Relaxed structures from a DFT study of the reaction OH* + MeSO3H → O3SMe* + H2O (surface group's replacement) on hydroxylated hexagonal La2O3(0001), with 10.0 OH per nm²

They can include metastable forms and reference structures, such as a clean host or a free molecule. Learned potentials proposed many of the starting structures, and made any amorphous part.

A slab (CH14La36O62S), relaxed in r2SCAN+rVV10 with the first 45 atoms held:
114
Lattice="11.7859 0 0 -5.893 10.2069 0 0 0 30" pbc="T T F"
O 1.963 1.134 6
O 5.891 1.134 6
O 9.82 1.134 6
O -0.001 4.536 6
O 3.927 4.536 6
O 7.856 4.536 6
O -1.966 7.938 6
O 1.963 7.938 6
O 5.891 7.938 6
La -0.001 2.267 6.603
La 3.928 2.267 6.603
La 7.856 2.267 6.603
La -1.965 5.67 6.603
La 1.963 5.67 6.603
La 5.892 5.67 6.603
La -3.93 9.072 6.603
La -0.001 9.072 6.603
La 3.928 9.072 6.603
O 3.926 0 8.106
O 7.855 0 8.106
O 11.784 0 8.106
O 1.962 3.402 8.106
O 5.891 3.402 8.106
O 9.82 3.402 8.106
O -0.002 6.805 8.106
O 3.926 6.805 8.106
O 7.855 6.805 8.106
La 1.96 1.131 9.585
La 5.888 1.131 9.585
La 9.817 1.131 9.585
La -0.005 4.533 9.585
La 3.924 4.533 9.585
La 7.853 4.533 9.585
La -1.969 7.936 9.585
La 1.96 7.936 9.585
La 5.888 7.936 9.585
O -0.004 2.265 10.241
O 3.924 2.265 10.241
O 7.853 2.265 10.241
O -1.968 5.668 10.241
O 1.96 5.668 10.241
O 5.889 5.668 10.241
O -3.933 9.07 10.241
O -0.004 9.07 10.241
O 3.924 9.07 10.241
O 5.887 1.045 12.026
O 1.9 1.171 12.04
O 9.881 1.172 12.039
O 5.894 7.926 11.956
O 3.992 4.57 12.085
O 7.798 4.573 12.079
O -1.935 7.902 12.139
O 1.912 7.89 12.122
O -0.012 4.561 12.267
La 3.911 2.226 12.686
La 7.868 2.228 12.669
La 2.049 5.634 12.749
La 5.891 5.776 12.726
La -0.001 9.066 12.662
La 3.974 9.092 12.74
La 0.002 2.234 12.808
La -2.063 5.637 12.758
La -4.002 9.106 12.75
O 5.913 2.813 14.188
O 5.814 9.883 14.161
O 9.249 3.232 14.328
O 2.531 3.262 14.314
O -4.022 7.248 14.305
O 4.033 7.172 14.288
O 8.103 0.193 14.41
O 3.652 0.253 14.479
H 5.906 3.681 14.671
O -0.046 8.69 15.031
O 1.661 5.882 15.12
O 5.921 5.203 15.24
O -1.731 5.834 15.153
O 0.03 2.36 15.339
La 5.919 0.82 15.69
La 5.873 7.798 15.73
La 9.775 1.365 15.754
La 3.702 4.703 15.807
La 2.082 1.429 15.87
La 8.082 4.619 15.901
La -2.108 7.978 15.886
La 2.041 8.037 15.908
La 0.006 4.638 16.149
O 4.353 2.448 16.673
O 7.566 2.351 16.729
O -4.2 9.354 16.67
O 4.256 9.413 16.794
O 3.853 6.654 17.247
O 1.92 3.67 17.346
O 7.895 6.599 17.27
O -0.026 6.934 17.294
O -1.806 3.549 17.377
O 1.449 9.884 17.463
H 7.611 1.879 17.571
H 4.109 2.325 17.598
H -4.206 9.181 17.62
H 3.897 9.295 17.68
O -1.395 9.841 17.722
H 0.753 9.544 18.036
H 2.093 3.373 18.243
H 3.876 6.689 18.206
H -3.797 6.893 18.181
H -0.087 7.045 18.247
H 9.683 3.43 18.282
O 2.831 1.122 18.681
S -2.257 10.124 18.901
O -3.014 8.956 19.308
H 5.362 1.159 19.916
C 4.764 0.299 20.211
H -0.493 9.639 20.382
H 4.18 0.524 21.101

A slab (CH14La36O62S), relaxed in r2SCAN+rVV10 with the first 45 atoms held:
114
Lattice="11.7859 0 0 -5.893 10.2069 0 0 0 30" pbc="T T F"
O 1.963 1.134 6
O 5.891 1.134 6
O 9.82 1.134 6
O -0.001 4.536 6
O 3.927 4.536 6
O 7.856 4.536 6
O -1.966 7.938 6
O 1.963 7.938 6
O 5.891 7.938 6
La -0.001 2.267 6.603
La 3.928 2.267 6.603
La 7.856 2.267 6.603
La -1.965 5.67 6.603
La 1.963 5.67 6.603
La 5.892 5.67 6.603
La -3.93 9.072 6.603
La -0.001 9.072 6.603
La 3.928 9.072 6.603
O 3.926 0 8.106
O 7.855 0 8.106
O 11.784 0 8.106
O 1.962 3.402 8.106
O 5.891 3.402 8.106
O 9.82 3.402 8.106
O -0.002 6.805 8.106
O 3.926 6.805 8.106
O 7.855 6.805 8.106
La 1.96 1.131 9.585
La 5.888 1.131 9.585
La 9.817 1.131 9.585
La -0.005 4.533 9.585
La 3.924 4.533 9.585
La 7.853 4.533 9.585
La -1.969 7.936 9.585
La 1.96 7.936 9.585
La 5.888 7.936 9.585
O -0.004 2.265 10.241
O 3.924 2.265 10.241
O 7.853 2.265 10.241
O -1.968 5.668 10.241
O 1.96 5.668 10.241
O 5.889 5.668 10.241
O -3.933 9.07 10.241
O -0.004 9.07 10.241
O 3.924 9.07 10.241
O 5.887 1.054 12.027
O 1.896 1.165 12.045
O 9.888 1.169 12.033
O 5.892 7.914 11.958
O 3.978 4.577 12.093
O 7.802 4.582 12.086
O -1.928 7.904 12.132
O 1.911 7.899 12.122
O -0.008 4.545 12.258
La 3.899 2.228 12.689
La 7.881 2.23 12.669
La -2.042 5.641 12.739
La 2.029 5.638 12.742
La 5.888 5.764 12.717
La -0.002 9.077 12.655
La 3.983 9.102 12.741
La -3.999 9.102 12.751
La -0.004 2.216 12.851
O 5.918 2.852 14.144
O 5.87 9.863 14.117
O 9.272 3.241 14.324
O 2.484 3.258 14.313
O -4.005 7.214 14.33
O 3.995 7.223 14.322
O 8.099 0.256 14.42
O 3.678 0.275 14.478
H 5.881 3.686 14.675
O -0.022 8.716 15.029
O -1.678 5.87 15.122
O 1.64 5.888 15.117
O 5.874 5.246 15.237
O -0.019 2.324 15.418
La 5.923 0.849 15.664
La 5.876 7.823 15.72
La 3.669 4.735 15.797
La 8.074 4.71 15.795
La 2.077 1.445 15.893
La 9.673 1.418 15.867
La -2.07 8.001 15.891
La 2.042 8.045 15.9
La -0.007 4.628 16.161
O 4.321 2.471 16.623
O -4.149 9.339 16.634
O 7.441 2.516 16.695
O 4.36 9.459 16.794
O 7.951 6.611 17.303
O 3.833 6.689 17.258
O -0.027 6.939 17.293
O -1.892 3.624 17.383
O 1.907 3.703 17.367
O 1.606 9.981 17.369
H 7.462 2.25 17.621
H 4.495 2.519 17.573
H 3.935 9.312 17.645
H -4.157 9.387 17.596
O -1.395 9.833 17.711
H 2.17 3.358 18.225
H 3.814 6.663 18.218
H -0.019 7.135 18.233
H 1.089 9.978 18.18
H 9.61 3.606 18.3
H 7.918 6.59 18.262
O 2.656 0.927 18.645
S 4.007 0.41 18.875
O 4.972 1.41 19.292
H -2.708 8.645 19.873
C -2.024 9.433 20.186
H -1.035 9.023 20.383
H -2.407 9.945 21.066

A slab (CH14La36O62S), relaxed in r2SCAN+rVV10 with the first 45 atoms held:
114
Lattice="11.7859 0 0 -5.893 10.2069 0 0 0 30" pbc="T T F"
O 1.963 1.134 6
O 5.892 1.134 6
O 9.82 1.134 6
O -0.001 4.536 6
O 3.927 4.536 6
O 7.856 4.536 6
O -1.966 7.938 6
O 1.963 7.938 6
O 5.892 7.938 6
La -0.001 2.267 6.603
La 3.928 2.267 6.603
La 7.856 2.267 6.603
La -1.965 5.67 6.603
La 1.963 5.67 6.603
La 5.892 5.67 6.603
La -3.93 9.072 6.603
La -0.001 9.072 6.603
La 3.928 9.072 6.603
O 3.926 0 8.106
O 7.855 0 8.106
O 11.784 0 8.106
O 1.962 3.402 8.106
O 5.891 3.402 8.106
O 9.82 3.402 8.106
O -0.002 6.805 8.106
O 3.926 6.805 8.106
O 7.855 6.805 8.106
La 1.96 1.131 9.585
La 5.888 1.131 9.585
La 9.817 1.131 9.585
La -0.005 4.533 9.585
La 3.924 4.533 9.585
La 7.853 4.533 9.585
La -1.969 7.936 9.585
La 1.96 7.936 9.585
La 5.888 7.936 9.585
O -0.004 2.265 10.241
O 3.924 2.265 10.241
O 7.853 2.265 10.241
O -1.968 5.668 10.241
O 1.96 5.668 10.241
O 5.889 5.668 10.241
O -3.933 9.07 10.241
O -0.004 9.07 10.241
O 3.924 9.07 10.241
O 5.887 1.045 12.026
O 1.9 1.17 12.04
O 9.882 1.172 12.039
O 5.893 7.926 11.956
O 3.99 4.57 12.086
O 7.798 4.574 12.078
O -1.934 7.901 12.137
O 1.913 7.891 12.123
O -0.011 4.56 12.264
La 3.909 2.227 12.685
La 7.869 2.228 12.668
La 2.046 5.634 12.748
La 5.891 5.775 12.724
La -0.002 9.066 12.661
La 3.975 9.093 12.74
La 0.003 2.234 12.811
La -2.062 5.637 12.757
La -4.001 9.105 12.75
O 5.911 2.816 14.184
O 5.825 9.88 14.16
O 9.25 3.235 14.326
O 2.522 3.258 14.31
O -4.021 7.241 14.306
O 4.028 7.177 14.29
O 8.103 0.2 14.411
O 3.651 0.247 14.478
H 5.903 3.681 14.67
O -0.042 8.689 15.031
O 1.657 5.879 15.123
O 5.915 5.207 15.238
O -1.725 5.838 15.15
O 0.023 2.357 15.346
La 5.918 0.821 15.686
La 5.874 7.799 15.728
La 9.764 1.372 15.763
La 3.697 4.703 15.805
La 2.078 1.426 15.867
La 8.08 4.63 15.889
La -2.104 7.98 15.886
La 2.043 8.036 15.906
La 0.002 4.636 16.156
O 7.556 2.364 16.724
O 4.352 2.452 16.661
O -4.195 9.352 16.682
O 4.26 9.414 16.786
O 3.855 6.656 17.246
O 1.92 3.67 17.346
O 7.9 6.597 17.274
O -0.029 6.936 17.297
O -1.82 3.557 17.382
O 1.452 9.886 17.458
H 7.605 1.905 17.573
H 4.103 2.333 17.586
H -4.198 9.182 17.632
H 3.905 9.293 17.673
O -1.397 9.853 17.702
H 0.757 9.538 18.028
H 2.094 3.367 18.241
H 3.876 6.684 18.206
H -3.796 6.883 18.188
H 9.638 3.45 18.279
H -0.092 7.039 18.251
O 2.846 1.147 18.673
S -2.231 10.157 18.896
O -2.972 8.994 19.345
H 5.45 1.187 19.809
C 4.825 0.369 20.164
H -0.46 9.698 20.375
H 4.266 0.665 21.049

A slab (CH14La36O62S), relaxed in r2SCAN+rVV10 with the first 45 atoms held:
114
Lattice="11.7859 0 0 -5.893 10.2069 0 0 0 30" pbc="T T F"
O 1.963 1.134 6
O 5.892 1.134 6
O 9.82 1.134 6
O -0.001 4.536 6
O 3.927 4.536 6
O 7.856 4.536 6
O -1.966 7.938 6
O 1.963 7.938 6
O 5.892 7.938 6
La -0.001 2.267 6.603
La 3.928 2.267 6.603
La 7.856 2.267 6.603
La -1.965 5.67 6.603
La 1.963 5.67 6.603
La 5.892 5.67 6.603
La -3.93 9.072 6.603
La -0.001 9.072 6.603
La 3.928 9.072 6.603
O 3.926 0 8.106
O 7.855 0 8.106
O 11.784 0 8.106
O 1.962 3.402 8.106
O 5.891 3.402 8.106
O 9.82 3.402 8.106
O -0.002 6.805 8.106
O 3.926 6.805 8.106
O 7.855 6.805 8.106
La 1.96 1.131 9.585
La 5.888 1.131 9.585
La 9.817 1.131 9.585
La -0.005 4.533 9.585
La 3.924 4.533 9.585
La 7.853 4.533 9.585
La -1.969 7.936 9.585
La 1.96 7.936 9.585
La 5.888 7.936 9.585
O -0.004 2.265 10.241
O 3.924 2.265 10.241
O 7.853 2.265 10.241
O -1.968 5.668 10.241
O 1.96 5.668 10.241
O 5.889 5.668 10.241
O -3.933 9.07 10.241
O -0.004 9.07 10.241
O 3.924 9.07 10.241
O 5.887 1.046 12.025
O 1.898 1.17 12.042
O 9.881 1.171 12.038
O 5.894 7.926 11.955
O 3.992 4.569 12.083
O 7.798 4.573 12.079
O -1.936 7.904 12.137
O 1.911 7.891 12.122
O -0.011 4.561 12.269
La 3.91 2.226 12.688
La 7.869 2.228 12.669
La 2.05 5.635 12.749
La 5.89 5.776 12.725
La -0.002 9.068 12.663
La 3.973 9.091 12.739
La 0.001 2.235 12.81
La -2.062 5.638 12.756
La -4.002 9.105 12.751
O 5.916 2.814 14.185
O 5.809 9.874 14.163
O 9.258 3.232 14.324
O 2.53 3.264 14.315
O -4.022 7.247 14.305
O 4.032 7.166 14.282
O 8.103 0.193 14.411
O 3.652 0.257 14.481
H 5.907 3.68 14.67
O -0.048 8.692 15.032
O 1.659 5.885 15.119
O 5.92 5.204 15.239
O -1.73 5.838 15.15
O 0.032 2.353 15.341
La 5.919 0.822 15.693
La 5.872 7.801 15.725
La 9.774 1.365 15.755
La 3.702 4.708 15.807
La 2.086 1.432 15.876
La 8.083 4.624 15.893
La -2.107 7.979 15.891
La 2.038 8.039 15.906
La 0.005 4.635 16.141
O 7.565 2.357 16.72
O 4.357 2.457 16.675
O -4.199 9.354 16.673
O 4.257 9.414 16.793
O 3.848 6.658 17.246
O 1.919 3.673 17.345
O 7.894 6.599 17.272
O -0.033 6.933 17.293
O -1.811 3.556 17.375
O 1.445 9.88 17.462
H 7.616 1.914 17.576
H 4.113 2.339 17.6
H -4.206 9.181 17.623
H 3.897 9.293 17.677
O -1.399 9.847 17.717
H 0.748 9.534 18.03
H 2.09 3.379 18.244
H 3.872 6.695 18.205
H -3.805 6.889 18.185
H -0.095 7.035 18.247
H 9.695 3.45 18.286
O 2.829 1.131 18.675
S -2.254 10.137 18.899
O -3.004 8.969 19.321
H 5.383 1.174 19.879
C 4.775 0.329 20.197
H -0.492 9.666 20.386
H 4.197 0.582 21.083

A slab (CH14La36O62S), relaxed in r2SCAN+rVV10 with the first 45 atoms held:
114
Lattice="11.7859 0 0 -5.893 10.2069 0 0 0 30" pbc="T T F"
O 1.963 1.134 6
O 5.892 1.134 6
O 9.82 1.134 6
O -0.001 4.536 6
O 3.927 4.536 6
O 7.856 4.536 6
O -1.966 7.938 6
O 1.963 7.938 6
O 5.892 7.938 6
La -0.001 2.267 6.603
La 3.928 2.267 6.603
La 7.856 2.267 6.603
La -1.965 5.67 6.603
La 1.963 5.67 6.603
La 5.892 5.67 6.603
La -3.93 9.072 6.603
La -0.001 9.072 6.603
La 3.928 9.072 6.603
O 3.926 0 8.106
O 7.855 0 8.106
O 11.784 0 8.106
O 1.962 3.402 8.106
O 5.891 3.402 8.106
O 9.82 3.402 8.106
O -0.002 6.805 8.106
O 3.926 6.805 8.106
O 7.855 6.805 8.106
La 1.96 1.131 9.585
La 5.888 1.131 9.585
La 9.817 1.131 9.585
La -0.005 4.533 9.585
La 3.924 4.533 9.585
La 7.853 4.533 9.585
La -1.969 7.936 9.585
La 1.96 7.936 9.585
La 5.888 7.936 9.585
O -0.004 2.265 10.241
O 3.924 2.265 10.241
O 7.853 2.265 10.241
O -1.968 5.668 10.241
O 1.96 5.668 10.241
O 5.889 5.668 10.241
O -3.933 9.07 10.241
O -0.004 9.07 10.241
O 3.924 9.07 10.241
O 5.886 1.053 12.026
O 1.896 1.166 12.044
O 9.887 1.17 12.033
O 5.892 7.915 11.958
O 3.978 4.578 12.09
O 7.802 4.583 12.086
O -1.929 7.904 12.131
O 1.911 7.898 12.122
O -0.007 4.546 12.258
La 3.9 2.229 12.689
La 7.88 2.229 12.669
La -2.041 5.64 12.739
La 2.031 5.638 12.743
La 5.887 5.765 12.716
La -0.003 9.076 12.655
La 3.982 9.102 12.741
La -0.004 2.217 12.849
La -4.001 9.104 12.751
O 5.919 2.851 14.145
O 5.865 9.868 14.116
O 9.275 3.239 14.32
O 2.49 3.259 14.315
O -4.006 7.217 14.331
O 3.997 7.219 14.318
O 8.098 0.252 14.419
O 3.677 0.276 14.477
H 5.882 3.686 14.674
O -0.024 8.714 15.027
O -1.679 5.868 15.123
O 1.641 5.887 15.119
O 5.877 5.243 15.236
O -0.014 2.328 15.416
La 5.924 0.847 15.665
La 5.873 7.82 15.721
La 3.671 4.733 15.8
La 8.075 4.705 15.796
La 2.078 1.445 15.893
La 9.681 1.415 15.86
La -2.074 8 15.889
La 2.04 8.046 15.899
La -0.005 4.631 16.165
O 4.324 2.468 16.628
O -4.154 9.338 16.631
O 7.448 2.51 16.694
O 4.358 9.457 16.794
O 7.949 6.609 17.303
O 3.836 6.69 17.255
O -0.029 6.943 17.292
O -1.889 3.62 17.382
O 1.91 3.704 17.368
O 1.602 9.976 17.373
H 7.472 2.232 17.616
H 4.494 2.515 17.579
H 3.925 9.318 17.643
H -4.162 9.383 17.593
O -1.399 9.828 17.708
H 2.168 3.362 18.228
H 3.825 6.677 18.215
H -0.022 7.143 18.232
H 1.076 9.963 18.179
H 9.602 3.59 18.295
H 7.92 6.576 18.262
O 2.651 0.921 18.644
S 4 0.398 18.876
O 4.967 1.391 19.304
H -2.721 8.624 19.852
C -2.043 9.411 20.178
H -1.055 9.004 20.385
H -2.438 9.917 21.056
